Relaxed structures from a DFT study of one CH4 molecule in hydrogenated amorphous silicon nitride (SiN:H) with 20% H (modelled as Si44N62H26)

They can include metastable forms, forms that only their symmetry keeps from distorting, and reference structures, such as a clean host or a free molecule. Many lattices were held, and may come from another functional. Learned potentials proposed many of the starting structures, and made any amorphous part.

A cell of the film with one added CH4 (1 C, 30 H, 62 N and 44 Si atoms), relaxed in r2SCAN+rVV10:
137
Lattice="11.4759 -0.229 0.0506 -0.2291 11.1888 0.0693 0.0506 0.0698 11.2441" pbc="T T T"
Si 1.286 8.407 0.146
N 0.908 3.94 0.183
H 2.894 1.708 0.334
C 5.321 4.282 0.322
H 4.686 5.174 0.347
N 10.558 1.525 0.376
Si 6.835 8.418 0.403
N 8.293 9.376 0.405
N 1.121 6.761 0.582
N 5.566 9.604 0.609
H 4.743 3.449 0.728
H 0.191 9.242 0.682
H 8.78 3.924 0.779
N 2.829 8.93 0.771
N 9.782 4.097 0.898
H 6.224 4.419 0.928
N 2.589 1.877 1.29
H 6.126 6.554 1.504
Si 1.502 3.198 1.612
H 5.039 1.076 1.739
N 6.636 7.399 1.747
Si 10.402 1.166 2.017
Si 8.801 9.669 2.097
Si 1.253 6.237 2.208
N 4.657 0.313 2.306
Si 5.501 10.091 2.32
N 1.987 4.657 2.429
N 10.281 10.609 2.43
Si 2.943 0.725 2.542
Si 9.892 4.835 2.457
Si 2.849 8.952 2.509
H 9.081 1.559 2.566
N 0.212 2.362 2.574
N 8.285 5.521 2.775
N 11.085 6.089 2.788
N 9.079 8.152 2.832
N 7.209 10.162 2.938
N 1.827 10.385 2.855
H 4.871 6.268 2.981
Si 7.734 7.121 2.988
N 2.217 7.412 3.044
H 2.745 4.62 3.107
N 4.505 8.927 3.155
Si 0.157 10.389 3.514
Si 10.329 7.364 3.722
N 2.474 1.788 3.856
Si 5.153 7.421 3.867
N 9.753 3.955 4.026
Si 0.796 2 4.112
H 4.732 0.752 4.31
Si 8.547 5.12 4.407
N 11.194 8.684 4.423
N 6.795 7.311 4.484
H 7.319 1.654 4.589
N 0.382 0.416 4.707
Si 2.551 7.198 4.702
Si 7.437 10.574 4.664
N 6.85 0.819 4.933
N 9.231 -0.098 5.05
N 9.506 6.49 4.963
H 9.737 10.396 5.125
H 7.422 4.745 5.236
N 4.176 7.046 5.22
N 4.393 0.746 5.274
N 0.48 3.216 5.321
H 5.439 4.807 5.282
Si 3.069 1.7 5.448
N 1.764 5.834 5.386
N 2.083 8.686 5.423
Si 10.296 3.543 5.594
N 3.296 3.361 5.862
Si 1.787 4.188 5.897
Si 0.475 8.776 5.952
N 7.011 9.515 6.02
H 2.771 9.039 6.082
Si 5.741 1.083 6.219
N 8.929 2.61 6.158
Si 7.109 7.802 6.185
Si 4.835 3.982 6.343
Si 0.591 0.354 6.436
Si 9.223 0.945 6.417
Si 9.924 6.384 6.606
N 2.059 1.14 6.707
N 5.997 2.742 6.697
N -0.022 7.372 6.846
Si 4.345 6.764 6.9
N 10.335 4.706 6.951
Si 1.394 6.428 6.975
N 8.459 7.129 7.13
N 0.353 9.953 7.148
N 10.728 0.86 7.244
Si 7.637 3.258 7.176
H 7.522 4.723 7.205
N 5.802 7.523 7.408
N 7.977 0.584 7.519
Si 6.816 10.35 7.548
N 5.512 -0.034 7.572
N 1.446 4.711 7.604
N 4.33 5.127 7.552
N 2.803 7.276 7.563
H 2.28 1.442 7.652
H 8.237 7.137 8.126
Si 11.203 4.262 8.439
Si 2.994 4.764 8.619
H 4.375 1.938 8.763
N 7.985 2.874 8.825
Si 0.236 9.7 8.879
Si 10.801 1.031 8.95
Si 5.983 8.113 9.035
N 7.192 9.423 8.963
Si 5.058 0.677 9.099
Si 7.929 1.212 9.144
H 3.122 3.421 9.2
Si 2.826 7.611 9.226
N 10.907 2.751 9.294
N 0.614 0.175 9.373
H 7.739 3.566 9.524
N 10.142 8.927 9.456
H 10.093 7.913 9.603
N 9.316 0.325 9.689
N 11.246 5.384 9.652
N 4.341 8.36 9.655
N 1.455 8.643 9.653
N 2.622 5.939 9.816
H 2.789 11.065 9.88
N 6.51 0.895 10.03
Si 8.74 9.804 9.959
N 3.754 11.029 10.218
N 6.797 7.339 10.334
H 0.787 0.267 10.378
H 5.642 4.122 10.53
Si 1.088 5.597 10.646
H 6.44 6.442 10.658
H 6.553 0.219 10.799
Si 10.872 3.204 11.035
Si 4.138 9.523 10.968
H 9.963 1.025 11.052

A cell of the film with one added CH4 (1 C, 30 H, 62 N and 44 Si atoms), relaxed in r2SCAN+rVV10:
137
Lattice="11.4759 -0.229 0.0506 -0.2291 11.1888 0.0693 0.0506 0.0698 11.2441" pbc="T T T"
N 0.978 3.802 0.117
Si 1.394 8.195 0.192
H 2.878 1.666 0.304
N 10.397 1.676 0.333
Si 6.819 8.438 0.342
N 8.257 9.411 0.336
C 11.026 9.855 0.316
N 1.303 6.538 0.533
N 5.551 9.624 0.552
H 0.505 10.494 0.597
N 2.879 8.888 0.728
H 8.832 3.884 0.781
N 9.805 4.195 0.848
H 10.612 9.263 1.099
N 2.563 1.818 1.259
H 0.544 8.571 1.322
H 6.1 6.583 1.462
Si 1.477 3.126 1.588
H 4.992 1.075 1.718
N 6.618 7.425 1.691
Si 10.271 1.288 1.985
Si 8.718 9.738 2.078
Si 1.272 6.159 2.19
N 4.623 0.3 2.277
Si 5.455 10.085 2.268
Si 9.886 4.886 2.398
Si 2.909 0.693 2.514
H 8.967 1.726 2.549
N 0.165 2.349 2.534
N 1.944 4.567 2.456
Si 2.812 8.932 2.466
N 10.11 10.76 2.539
N 8.277 5.562 2.722
N 11.089 6.128 2.715
N 9.062 8.198 2.763
N 1.774 10.37 2.804
H 4.881 6.265 2.924
Si 7.724 7.155 2.926
N 7.146 10.171 2.894
N 2.239 7.361 2.982
H 2.691 4.5 3.143
N 4.474 8.923 3.114
Si 0.086 10.435 3.477
Si 10.32 7.396 3.645
N 2.426 1.771 3.809
Si 5.146 7.424 3.806
N 9.74 3.999 3.977
Si 0.748 1.991 4.069
H 4.681 0.733 4.266
Si 8.532 5.158 4.35
N 6.787 7.333 4.427
N 11.167 8.708 4.363
H 7.276 1.652 4.543
Si 2.56 7.171 4.631
Si 7.384 10.58 4.617
N 0.35 0.419 4.684
N 6.792 0.821 4.877
N 9.499 6.53 4.902
N 9.166 -0.088 5.003
H 5.408 4.766 5.134
H 9.699 10.44 5.053
N 4.341 0.733 5.23
H 7.413 4.785 5.185
N 4.178 7.026 5.158
N 0.435 3.212 5.272
N 1.746 5.828 5.311
N 2.083 8.658 5.334
Si 3.023 1.696 5.398
Si 10.257 3.548 5.536
N 3.258 3.363 5.781
Si 1.748 4.183 5.815
Si 0.479 8.767 5.863
H 2.763 9.03 5.99
N 6.974 9.518 5.977
N 8.894 2.618 6.105
Si 7.09 7.808 6.131
Si 5.692 1.084 6.166
Si 4.81 3.977 6.224
Si 0.569 0.342 6.405
Si 9.172 0.946 6.361
Si 9.916 6.374 6.536
N 5.956 2.744 6.629
N 2.014 1.173 6.668
Si 4.334 6.764 6.834
N -0.033 7.369 6.786
N 10.313 4.706 6.904
Si 1.389 6.431 6.891
Si 7.592 3.265 7.113
H 7.47 4.729 7.125
N 8.443 7.113 7.089
N 0.412 9.924 7.069
N 10.664 0.795 7.172
N 4.325 5.12 7.438
N 5.792 7.509 7.353
N 5.461 -0.035 7.517
N 7.917 0.609 7.465
N 1.418 4.717 7.523
N 2.789 7.28 7.495
Si 6.768 10.366 7.494
H 2.234 1.479 7.611
H 8.141 6.94 8.05
Si 11.207 4.183 8.357
H 9.648 8.393 8.354
Si 2.999 4.72 8.486
H 4.329 1.929 8.704
N 7.936 2.908 8.767
Si 0.218 9.675 8.786
Si 10.755 0.993 8.869
N 7.137 9.434 8.903
Si 5.019 0.677 9.044
H 3.108 3.366 9.037
Si 5.954 8.109 8.976
Si 7.886 1.246 9.09
N 9.999 9.019 9.082
N 0.628 0.18 9.198
N 10.906 2.681 9.177
Si 2.806 7.574 9.166
H 7.632 3.585 9.458
N 9.26 0.359 9.64
N 4.313 8.344 9.591
N 11.249 5.104 9.747
N 2.65 5.871 9.694
N 1.407 8.56 9.671
H 2.788 10.953 9.731
Si 8.671 9.833 9.861
N 6.465 0.916 9.973
H 1.054 0.404 10.093
N 3.719 11.005 10.15
N 6.771 7.348 10.28
Si 1.21 5.424 10.604
H 6.42 6.453 10.613
H 6.519 0.244 10.746
H 11.142 9.18 10.787
Si 10.878 3.338 10.889
Si 4.138 9.511 10.907
H 9.774 1.227 11.006
H 10.441 10.737 11.257

A cell of the film with one added CH4 (1 C, 30 H, 62 N and 44 Si atoms), relaxed in r2SCAN+rVV10:
137
Lattice="11.4759 -0.229 0.0506 -0.2291 11.1888 0.0693 0.0506 0.0698 11.2441" pbc="T T T"
N 1.009 4.029 0.134
Si 1.311 8.498 0.097
H 10.172 6.276 0.163
N 10.736 1.538 0.308
H 2.994 1.835 0.317
H 8.417 6.019 0.358
Si 6.816 8.581 0.363
N 8.279 9.559 0.36
N 1.199 6.844 0.533
H 0.193 9.293 0.649
N 5.561 9.761 0.575
N 2.843 9.062 0.718
H 8.921 3.682 0.907
N 9.89 4.01 0.953
N 2.665 1.994 1.266
H 6.115 6.722 1.471
Si 1.576 3.302 1.586
N 6.662 7.545 1.709
H 5.082 1.219 1.752
Si 10.485 1.251 1.952
Si 8.824 9.792 2.058
Si 1.301 6.34 2.165
N 4.701 0.444 2.303
Si 5.527 10.223 2.29
H 9.136 1.659 2.421
N 2.034 4.764 2.409
Si 9.948 4.908 2.434
N 10.319 10.707 2.4
Si 2.987 0.839 2.516
N 0.276 2.453 2.535
Si 2.878 9.069 2.458
N 8.333 5.622 2.73
N 11.123 6.187 2.727
N 9.115 8.26 2.768
N 1.864 10.5 2.813
H 4.91 6.387 2.932
Si 7.772 7.227 2.933
N 7.24 10.286 2.901
N 2.251 7.528 2.994
H 2.792 4.735 3.087
N 4.532 9.046 3.107
Si 0.198 10.492 3.474
Si 10.366 7.47 3.664
N 2.516 1.893 3.829
Si 5.192 7.545 3.814
N 9.793 4.06 3.999
Si 0.84 2.103 4.078
H 4.771 0.863 4.276
Si 8.586 5.231 4.367
N 6.834 7.432 4.436
N 11.232 8.786 4.373
H 7.386 1.789 4.571
Si 7.475 10.709 4.62
N 0.424 0.518 4.669
Si 2.585 7.318 4.653
N 6.891 0.957 4.887
N 9.55 6.598 4.915
N 9.268 0.046 4.997
H 9.784 10.552 5.061
N 4.439 0.854 5.244
H 5.483 4.919 5.189
H 7.458 4.859 5.191
N 4.211 7.167 5.163
N 0.527 3.328 5.278
N 1.797 5.953 5.334
Si 3.118 1.812 5.415
N 2.12 8.809 5.37
Si 10.348 3.659 5.564
N 3.352 3.478 5.799
Si 1.844 4.303 5.836
Si 0.513 8.889 5.904
H 2.808 9.163 6.028
N 7.056 9.649 5.975
N 8.976 2.74 6.129
Si 7.143 7.934 6.135
Si 5.787 1.216 6.177
Si 4.889 4.11 6.267
Si 0.637 0.467 6.394
Si 9.265 1.074 6.375
N 6.047 2.876 6.646
Si 9.966 6.498 6.56
N 2.1 1.264 6.671
Si 4.381 6.895 6.842
N 0.016 7.489 6.801
N 10.4 4.823 6.916
Si 1.425 6.531 6.932
Si 7.681 3.395 7.135
N 8.492 7.246 7.077
N 0.401 10.067 7.099
N 10.771 0.978 7.196
H 7.57 4.859 7.156
N 5.825 7.677 7.354
N 5.557 0.104 7.536
N 8.019 0.72 7.478
N 1.525 4.808 7.541
N 4.396 5.257 7.474
N 2.833 7.389 7.509
Si 6.858 10.488 7.501
H 2.312 1.567 7.617
H 8.256 7.26 8.07
Si 11.299 4.361 8.389
Si 3.078 4.89 8.556
H 4.43 2.087 8.698
N 8.027 3.02 8.785
Si 0.272 9.828 8.829
Si 10.847 1.15 8.899
N 7.222 9.562 8.917
Si 5.97 8.292 8.974
Si 5.097 0.825 9.057
Si 7.969 1.359 9.101
H 3.211 3.551 9.142
Si 2.858 7.747 9.167
N 0.663 0.297 9.318
N 10.974 2.862 9.258
H 10.08 8.083 9.45
N 10.157 9.099 9.379
H 7.755 3.703 9.483
N -0.049 5.727 9.511
N 9.353 0.474 9.648
N 4.33 8.572 9.565
N 1.466 8.747 9.606
H 3.042 0.069 9.768
N 2.747 6.06 9.772
Si 8.755 9.961 9.909
N 6.55 1.038 9.987
H 9.175 6.346 10.003
N 4.002 0.023 10.119
H 0.839 0.4 10.321
N 6.685 7.514 10.306
Si 1.22 5.68 10.593
H 6.287 6.634 10.623
H 6.592 0.373 10.765
Si 4.138 9.69 10.917
H 10.108 1.063 10.998
Si 10.991 3.238 11.014
C 9.239 6.618 11.056
H 9.114 7.678 11.2

A cell of the film with one added CH4 (1 C, 30 H, 62 N and 44 Si atoms), relaxed in r2SCAN+rVV10:
137
Lattice="11.0636 -0.2972 -0.3035 -0.2843 11.68 0.162 -0.305 0.1654 11.3436" pbc="T T T"
N 9.344 0.939 0.162
Si 2.924 8.102 0.379
N 4.602 8.733 0.386
N 6.312 4.755 0.588
N 1.029 0.408 0.709
N 1.395 5.247 0.727
N 6.466 0.126 0.809
Si 4.863 1.009 0.915
N 10.388 3.442 0.989
Si 0.961 3.632 0.993
Si 1.733 10.709 1.014
Si 6.764 3.11 1.126
H 9.928 4.336 1.104
H 5.57 5.156 1.169
Si 10.514 8.133 1.226
H 9.161 8.671 1.423
Si 9.586 2.047 1.47
N 3.334 11.526 1.474
H 7.075 9.119 1.666
H 8.986 10.584 1.829
N 2.358 7.462 1.982
N 0.561 9.69 1.998
N 5.499 2.29 2.053
N 1.943 2.723 2.12
N 8.17 2.758 2.128
N 10.641 6.65 2.092
Si 4.942 8.771 2.115
Si 1.153 6.192 2.159
Si 1.197 1.168 2.299
N 6.459 9.427 2.434
H 7.75 5.384 2.477
Si 6.799 11.122 2.472
N 8.462 11.133 2.509
N 10.696 1.235 2.58
H 4.973 7.362 2.591
H 3.763 4.296 3.209
N 3.713 9.507 3.191
Si 3.274 11.208 3.156
N 8.391 5.226 3.26
H 7.835 8.206 3.261
Si 2.413 3.725 3.439
Si 9.509 6.507 3.44
Si 9.826 0.107 3.489
N 1.277 5.059 3.512
N 1.596 11.564 3.49
Si 2.653 8.179 3.579
Si 0.606 10.147 3.642
Si 5.832 1.75 3.698
Si 8.473 3.559 3.706
N 6.75 0.261 3.782
N 4.281 0.764 3.847
N 8.692 7.964 3.769
N 10.296 10.351 4.151
H 3.285 7.16 4.441
N 1.248 8.767 4.447
N 7.211 2.809 4.59
N 10.029 3.469 4.587
N 10.552 6.237 4.77
Si 9.143 9.229 4.814
N 9.223 0.79 4.947
N 2.372 2.76 4.874
Si 0.224 5.015 4.933
Si 3.573 1.541 5.135
Si 7.683 -0.005 5.236
H 6.544 6.257 5.249
H 4.858 3.493 5.286
H 6.913 9.411 5.269
N 5.023 2.487 5.379
N 7.738 9.993 5.422
Si 9.979 2.153 5.747
Si 0.311 7.92 5.668
N 10.131 8.603 6.063
Si 6.616 2.363 6.166
N 1.26 4.848 6.315
C 6.526 6.562 6.297
Si 1.837 3.256 6.448
H 5.834 7.399 6.434
H -0.092 11.547 6.469
N 3.292 0.636 6.551
H 7.537 6.852 6.595
N 6.856 0.636 6.65
H 2.565 11.399 6.698
H 9.025 2.458 6.846
N 0.47 2.291 6.872
H 6.192 5.732 6.923
N 1.378 7.514 6.899
H 1.822 9.996 6.852
H 6.806 3.306 7.271
N 3.266 3.186 7.473
Si 10.157 9.571 7.488
N -0.247 11.432 7.47
Si 1.561 5.982 7.568
H 7.862 9.174 7.651
Si 1.7 8.903 7.828
Si 3.526 1.511 7.989
N 3.265 5.988 8.044
Si 0.55 1.148 8.183
N 8.608 9.526 8.244
H 4.726 9.746 8.244
Si 6.321 0.068 8.331
N 5.162 1.393 8.647
Si 3.691 4.435 8.592
N 3.172 8.725 8.646
H 9.513 1.069 8.749
N 0.314 9.186 8.798
N 5.429 10.106 8.893
N 2.125 1.336 9.025
N 10.468 1.114 9.12
N 0.677 5.76 9.056
H -0.223 6.234 9.089
Si 3.651 7.177 9.231
N 5.273 4.257 9.255
H 3.146 9.435 9.391
N 7.6 0.037 9.531
N 5.293 7.157 9.795
Si 8.225 10.164 9.779
Si 5.335 2.624 9.907
N 2.673 4.217 9.941
H 7.45 5.664 9.88
H 0.145 2.965 10.22
Si 6.021 5.545 10.233
Si 2.379 2.546 10.32
Si 5.536 8.888 10.323
Si 0.039 9.424 10.432
Si 1.702 5.55 10.466
N 9.837 10.364 10.456
N 2.637 6.976 10.614
Si 10.41 0.369 10.704
H 10.575 6.846 10.746
N 7.184 9.141 10.754
N 3.976 2.134 10.935
N 6.726 2.514 10.884
N 10.37 7.821 10.925
Si 7.396 0.91 11.026
N 0.836 2.876 10.97
H 7.682 8.321 11.104
N 1.65 9.683 11.141

A cell of the film with one added CH4 (1 C, 30 H, 62 N and 44 Si atoms), relaxed in r2SCAN+rVV10:
137
Lattice="11.0636 -0.2972 -0.3035 -0.2843 11.68 0.162 -0.305 0.1654 11.3436" pbc="T T T"
N 9.427 0.901 0.216
Si 3.006 8.063 0.432
N 4.686 8.694 0.44
N 6.389 4.715 0.643
N 1.113 0.369 0.763
N 1.479 5.206 0.781
N 6.549 0.086 0.864
Si 4.946 0.969 0.971
N 10.47 3.405 1.042
Si 1.043 3.593 1.047
Si 1.816 10.669 1.069
Si 6.845 3.072 1.181
H 10.012 4.299 1.163
H 5.638 5.109 1.217
Si 10.597 8.093 1.28
Si 9.669 2.01 1.524
H 9.243 8.63 1.475
N 3.417 11.485 1.528
H 7.157 9.08 1.719
H 9.07 10.545 1.883
N 2.439 7.424 2.035
N 5.582 2.251 2.108
N 10.725 6.609 2.145
N 0.643 9.65 2.052
N 2.026 2.683 2.173
N 8.253 2.721 2.182
Si 1.236 6.152 2.212
Si 5.024 8.733 2.169
Si 1.28 1.129 2.353
N 6.542 9.386 2.49
Si 6.882 11.082 2.528
N 10.778 1.197 2.634
H 7.808 5.359 2.562
H 5.052 7.323 2.641
N 8.545 11.093 2.563
N 3.796 9.467 3.246
Si 3.356 11.168 3.211
H 3.846 4.257 3.262
N 8.472 5.19 3.322
H 7.929 8.176 3.307
Si 9.909 0.069 3.543
Si 2.496 3.686 3.492
Si 9.594 6.468 3.494
N 1.678 11.524 3.544
N 1.36 5.02 3.565
Si 2.734 8.14 3.633
Si 0.688 10.108 3.696
N 6.834 0.222 3.837
Si 5.916 1.71 3.753
Si 8.555 3.522 3.761
N 8.78 7.928 3.821
N 4.363 0.724 3.901
N 10.379 10.315 4.207
H 3.365 7.12 4.494
N 1.331 8.728 4.502
N 7.294 2.771 4.644
N 10.112 3.432 4.641
N 10.636 6.199 4.824
N 2.454 2.721 4.927
Si 9.228 9.191 4.87
N 9.305 0.754 4.999
Si 0.308 4.977 4.987
H 6.206 7.042 5.022
Si 3.655 1.502 5.188
Si 7.766 -0.042 5.29
H 4.941 3.453 5.335
H 6.996 9.373 5.336
N 5.106 2.447 5.431
N 7.823 9.956 5.479
Si 0.394 7.882 5.723
Si 10.062 2.115 5.8
C 6.253 6.588 6.015
H 7.169 5.997 6.088
N 10.216 8.565 6.117
Si 6.699 2.327 6.221
H 5.373 5.959 6.167
N 1.343 4.81 6.369
Si 1.919 3.217 6.501
H 0 11.506 6.52
N 3.373 0.597 6.605
N 6.941 0.601 6.706
H 6.253 7.362 6.789
H 2.652 11.358 6.751
N 0.552 2.254 6.926
H 9.107 2.418 6.9
H 1.907 9.956 6.905
N 1.46 7.475 6.955
H 6.884 3.277 7.321
N 3.348 3.147 7.526
Si 10.242 9.535 7.541
N -0.16 11.394 7.521
Si 1.643 5.943 7.623
H 7.949 9.15 7.698
Si 1.783 8.865 7.883
Si 3.609 1.472 8.042
N 3.346 5.948 8.1
Si 0.633 1.109 8.235
N 8.694 9.495 8.297
H 4.811 9.705 8.295
Si 6.404 0.03 8.384
Si 3.773 4.394 8.648
N 5.244 1.353 8.702
N 3.256 8.685 8.7
H 9.595 1.02 8.799
N 0.398 9.149 8.852
N 5.513 10.066 8.944
N 2.208 1.297 9.078
N 0.758 5.721 9.112
H -0.137 6.205 9.147
N 10.549 1.072 9.17
N 5.354 4.218 9.31
Si 3.734 7.137 9.286
H 3.231 9.396 9.445
N 7.681 -0.002 9.587
N 5.376 7.119 9.847
Si 8.308 10.127 9.834
H 7.532 5.623 9.939
Si 5.416 2.585 9.962
N 2.75 4.175 9.994
H 0.232 2.947 10.269
Si 6.102 5.504 10.288
Si 2.459 2.503 10.375
Si 5.62 8.849 10.376
Si 1.785 5.511 10.52
Si 0.121 9.387 10.486
N 9.92 10.326 10.513
N 2.72 6.937 10.668
Si 10.495 0.333 10.757
N 7.268 9.102 10.807
N 6.808 2.475 10.94
N 4.057 2.093 10.99
N 0.914 2.833 11.024
N 10.454 7.783 10.979
Si 7.479 0.872 11.081
H -0.409 7.104 11.101
H 7.765 8.282 11.157
N 1.733 9.644 11.196

A cell of the film with one added CH4 (1 C, 30 H, 62 N and 44 Si atoms), relaxed in r2SCAN+rVV10:
137
Lattice="11.0636 -0.2972 -0.3035 -0.2843 11.68 0.162 -0.305 0.1654 11.3436" pbc="T T T"
N 9.341 0.926 0.159
Si 2.927 8.093 0.384
N 4.601 8.737 0.393
N 6.27 4.734 0.618
N 1.023 0.398 0.704
N 1.398 5.239 0.728
N 6.46 0.105 0.806
Si 4.86 0.993 0.912
N 10.391 3.428 0.992
Si 0.963 3.624 0.989
Si 1.728 10.698 1.009
Si 6.755 3.095 1.136
H 9.931 4.322 1.115
H 5.496 5.088 1.186
Si 10.51 8.114 1.222
H 9.156 8.648 1.42
Si 9.585 2.035 1.468
N 3.327 11.514 1.471
H 7.076 9.096 1.677
H 8.978 10.555 1.822
N 2.355 7.454 1.985
N 0.554 9.676 1.989
N 5.494 2.268 2.056
N 1.941 2.712 2.121
N 8.171 2.747 2.127
N 10.638 6.633 2.094
Si 4.939 8.761 2.119
Si 1.153 6.181 2.161
Si 1.194 1.157 2.295
N 6.459 9.408 2.442
H 7.706 5.384 2.529
Si 6.795 11.104 2.469
N 8.458 11.114 2.497
N 10.692 1.219 2.576
H 4.964 7.35 2.589
H 3.76 4.28 3.213
N 3.712 9.497 3.193
Si 3.267 11.195 3.154
N 8.382 5.212 3.28
H 7.831 8.188 3.263
Si 2.409 3.711 3.441
Si 9.506 6.489 3.444
Si 9.822 0.085 3.476
N 1.277 5.048 3.515
N 1.588 11.55 3.483
Si 2.652 8.169 3.581
Si 0.601 10.133 3.633
Si 5.827 1.728 3.698
Si 8.473 3.542 3.708
N 6.747 0.241 3.78
N 4.273 0.746 3.849
N 8.684 7.943 3.775
N 10.29 10.331 4.142
H 3.283 7.152 4.443
N 1.245 8.757 4.441
N 7.212 2.786 4.585
N 10.031 3.454 4.589
N 10.553 6.225 4.772
Si 9.14 9.212 4.813
N 9.223 0.767 4.932
N 2.365 2.748 4.878
Si 0.226 5.004 4.939
Si 3.568 1.531 5.133
Si 7.681 -0.02 5.232
H 6.904 9.407 5.238
H 4.866 3.479 5.262
N 5.021 2.473 5.365
N 7.732 9.976 5.42
Si 9.978 2.127 5.735
Si 0.313 7.911 5.664
N 10.134 8.593 6.061
Si 6.613 2.349 6.159
N 1.265 4.843 6.32
Si 1.839 3.25 6.454
H -0.085 11.538 6.465
N 3.294 0.632 6.555
N 6.856 0.625 6.648
H 2.58 11.389 6.705
H 8.999 2.394 6.815
N 0.465 2.289 6.882
N 1.395 7.515 6.884
H 1.824 9.997 6.854
H 6.779 3.31 7.248
N 3.274 3.185 7.474
Si 10.157 9.563 7.484
N -0.244 11.424 7.466
Si 1.592 5.989 7.56
H 7.863 9.182 7.635
Si 1.7 8.899 7.825
Si 3.534 1.51 7.989
N 3.295 5.99 8.035
Si 0.558 1.134 8.183
H 8.798 5.02 8.166
N 8.607 9.521 8.238
Si 6.32 0.064 8.33
H 4.713 9.748 8.255
H 9.935 3.661 8.371
N 5.169 1.395 8.647
Si 3.713 4.436 8.591
N 3.164 8.722 8.657
H 9.523 1.082 8.759
C 9.085 4.18 8.807
N 0.312 9.176 8.793
H 8.237 3.503 8.915
N 5.42 10.107 8.899
N 2.131 1.333 9.022
N 10.479 1.088 9.129
N 0.734 5.806 9.054
H -0.186 6.234 9.082
Si 3.655 7.176 9.235
N 5.294 4.26 9.265
H 3.123 9.425 9.408
N 7.6 0.03 9.529
H 9.358 4.54 9.802
N 5.291 7.165 9.801
Si 8.22 10.153 9.775
Si 5.339 2.623 9.914
N 2.695 4.216 9.941
H 7.43 5.73 9.989
H 0.123 2.863 10.24
Si 2.387 2.546 10.315
Si 6.002 5.555 10.273
Si 5.53 8.891 10.329
Si 0.037 9.403 10.429
Si 1.722 5.545 10.472
N 9.831 10.339 10.459
N 2.664 6.963 10.631
Si 10.401 0.337 10.708
H 10.577 6.824 10.742
N 7.18 9.138 10.755
N 3.979 2.125 10.934
N 6.724 2.5 10.897
N 10.372 7.799 10.922
Si 7.391 0.896 11.029
N 0.852 2.885 10.96
H 7.674 8.311 11.095
N 1.647 9.669 11.139

A cell of the film with one added CH4 (1 C, 30 H, 62 N and 44 Si atoms), relaxed in r2SCAN+rVV10:
137
Lattice="11.0636 -0.2972 -0.3035 -0.2843 11.68 0.162 -0.305 0.1654 11.3436" pbc="T T T"
N 9.347 0.916 0.027
Si 2.921 8.102 0.231
N 4.605 8.727 0.241
N 6.317 4.744 0.439
N 1.027 0.417 0.56
N 1.424 5.237 0.601
N 6.477 0.113 0.665
Si 4.881 0.999 0.767
N 10.398 3.424 0.812
Si 0.978 3.625 0.845
H 9.943 4.319 0.94
Si 1.738 10.716 0.867
Si 6.777 3.103 0.978
H 5.56 5.131 1.009
Si 10.528 8.114 1.068
Si 9.595 2.04 1.323
H 9.17 8.646 1.259
N 3.339 11.53 1.328
H 7.077 9.112 1.514
H 8.994 10.556 1.703
N 2.362 7.466 1.837
N 0.559 9.69 1.844
N 5.514 2.282 1.906
N 10.652 6.639 1.947
N 1.948 2.719 1.986
N 8.185 2.759 1.983
Si 1.165 6.188 2.019
Si 4.945 8.766 1.97
Si 1.201 1.168 2.157
N 6.466 9.417 2.287
Si 6.807 11.111 2.33
N 10.699 1.234 2.438
H 7.734 5.393 2.366
H 4.971 7.358 2.448
N 8.47 11.118 2.373
N 3.721 9.51 3.046
Si 3.279 11.21 3.01
H 3.768 4.29 3.074
N 8.397 5.226 3.128
H 7.857 8.215 3.102
Si 9.833 0.104 3.347
Si 2.416 3.722 3.303
Si 9.521 6.504 3.293
N 1.6 11.56 3.338
N 1.284 5.058 3.376
Si 2.659 8.182 3.433
Si 0.609 10.143 3.49
N 6.756 0.254 3.637
Si 5.84 1.745 3.553
Si 8.48 3.556 3.564
N 8.707 7.965 3.619
N 4.282 0.768 3.704
N 10.308 10.353 4.011
H 3.287 7.162 4.294
N 1.252 8.765 4.297
N 7.216 2.802 4.444
N 10.035 3.466 4.448
N 10.559 6.237 4.628
N 2.375 2.763 4.743
Si 9.156 9.228 4.67
N 9.229 0.788 4.803
Si 0.229 5.015 4.794
Si 3.578 1.544 4.995
Si 7.69 -0.011 5.09
H 4.867 3.493 5.15
H 6.923 9.404 5.128
N 5.028 2.486 5.243
H 6.953 6.754 5.287
N 7.747 9.988 5.277
H 5.287 6.137 5.486
Si 0.322 7.919 5.525
Si 9.986 2.148 5.606
N 10.144 8.603 5.917
Si 6.623 2.357 6.022
C 6.151 6.563 6.003
N 1.25 4.848 6.185
Si 1.842 3.261 6.318
H -0.102 11.564 6.339
N 3.297 0.64 6.412
N 6.867 0.631 6.504
H 5.837 7.49 6.492
H 2.559 11.408 6.562
N 0.473 2.295 6.745
H 9.03 2.45 6.706
N 1.398 7.514 6.75
H 1.836 9.996 6.697
H 6.505 5.868 6.769
H 6.824 3.304 7.121
N 3.269 3.197 7.345
Si 10.167 9.568 7.344
N -0.25 11.44 7.34
Si 1.562 5.984 7.434
H 7.878 9.139 7.505
Si 1.715 8.905 7.677
Si 3.54 1.515 7.847
N 3.263 5.99 7.914
Si 0.565 1.149 8.053
N 8.616 9.511 8.096
H 4.735 9.741 8.1
Si 6.332 0.062 8.181
N 5.181 1.394 8.491
Si 3.721 4.443 8.461
N 3.186 8.73 8.5
H 9.53 1.122 8.635
N 0.334 9.198 8.646
N 5.439 10.102 8.747
N 2.142 1.342 8.888
H -0.282 5.501 8.902
N 0.705 5.736 8.925
N 10.486 1.12 9.005
N 5.322 4.254 9.086
Si 3.653 7.18 9.092
H 3.153 9.441 9.244
N 7.611 0.029 9.383
Si 8.226 10.15 9.627
N 5.295 7.152 9.655
Si 5.367 2.622 9.753
H 7.467 5.686 9.752
N 2.775 4.229 9.859
H 0.13 2.766 10.124
Si 6.035 5.544 10.088
Si 2.424 2.558 10.181
Si 5.54 8.883 10.18
Si 1.73 5.523 10.339
Si 0.055 9.415 10.278
N 9.84 10.345 10.304
H 10.573 6.841 10.523
N 2.622 6.982 10.458
Si 10.399 0.331 10.572
N 7.188 9.133 10.608
N 6.753 2.506 10.738
N 4.016 2.114 10.781
N 0.891 2.923 10.8
N 10.405 7.808 10.773
Si 7.403 0.896 10.882
H 7.685 8.315 10.964
N 1.659 9.691 10.995
